Relaxed surfaces of Y2Ge2O7 (P43212)

Miller indices refer to the conventional cell with roughly a = 6.8 Å, c = 12.4 Å. A slab's termination, or an adsorbate's site, needn't be the most stable one. Unless it was free, the lattice is the bulk crystal's, which may come from another functional.

A (001) slab (16 Ge, 56 O and 16 Y atoms), relaxed in r2SCAN with the first 54 atoms held:
88
Lattice="6.8138 0 0 0 6.8138 0 0 0 40.37" pbc="T T F"
O 5.839 2.147 12.987
O 4.51 6.386 13.314
Ge 5.774 0.677 13.913
Y 5.81 4.254 13.856
Ge 2.367 2.73 14.046
O 3.62 3.932 13.996
O 0.213 6.289 13.962
Y 2.403 5.967 14.103
O 1.103 3.834 14.645
O 2.432 1.26 14.972
O 5.479 1.335 15.531
O 5.554 4.382 16.089
O 2.979 5.711 16.417
Y 0.847 4.41 16.958
Ge 4.084 4.447 17.016
Ge 6.137 1.04 17.149
O 2.882 3.194 17.065
O 0.525 6.601 17.099
Y 2.56 1.004 17.206
O 0.428 2.304 17.748
O 4.667 0.975 18.075
O 4.742 4.742 18.634
O 0.975 4.667 19.192
O 2.304 0.428 19.519
Y 1.004 2.56 20.061
Ge 1.04 6.137 20.118
O 6.601 0.525 20.168
O 3.194 2.882 20.202
Y 4.41 0.847 20.309
Ge 4.447 4.084 20.252
O 5.711 2.979 20.851
O 4.382 5.554 21.178
O 1.335 5.479 21.736
O 1.26 2.432 22.295
O 3.834 1.103 22.622
Ge 2.73 2.367 23.221
Y 5.967 2.403 23.164
O 6.289 0.213 23.305
O 3.932 3.62 23.271
Ge 0.677 5.774 23.354
Y 4.254 5.81 23.412
O 6.386 4.51 23.953
O 2.147 5.839 24.281
O 2.072 2.072 24.839
O 5.839 2.147 25.398
O 4.51 6.386 25.725
Ge 5.774 0.677 26.324
Y 5.81 4.254 26.267
O 3.62 3.932 26.408
O 0.213 6.289 26.374
Ge 2.367 2.73 26.457
Y 2.403 5.967 26.514
O 1.103 3.834 27.056
O 2.432 1.26 27.383
O 3.016 3.501 7.474
Y 0.99 3.722 8.119
O 5.737 2.987 8.499
Ge 4.288 3.985 8.513
O 4.7 5.615 8.794
O 1.206 5.339 9.332
O 1.267 2.359 9.787
O 3.76 3.683 10.346
O 3.912 1.154 10.572
Y 5.973 2.248 10.732
Ge 2.68 2.328 10.793
O 6.39 0.165 11.017
Ge 0.684 5.643 10.958
Y 4.306 5.887 10.953
O 6.299 4.424 11.535
O 2.167 5.738 11.882
O 1.97 2.257 12.388
O 5.377 1.15 27.982
O 5.574 4.483 28.488
O 2.892 5.797 28.835
O 2.983 3.242 29.353
Y 0.899 4.333 29.417
Ge 4.091 4.578 29.411
Ge 6.087 1.079 29.577
Y 2.566 1.159 29.638
O 0.506 2.253 29.798
O 0.353 6.538 30.024
O 4.674 1.048 30.583
O 4.613 4.881 31.038
O 1.294 4.606 31.576
O 2.33 0.42 31.871
Ge 0.882 6.235 31.856
Y 4.397 6.499 32.251
O 6.423 6.72 32.896
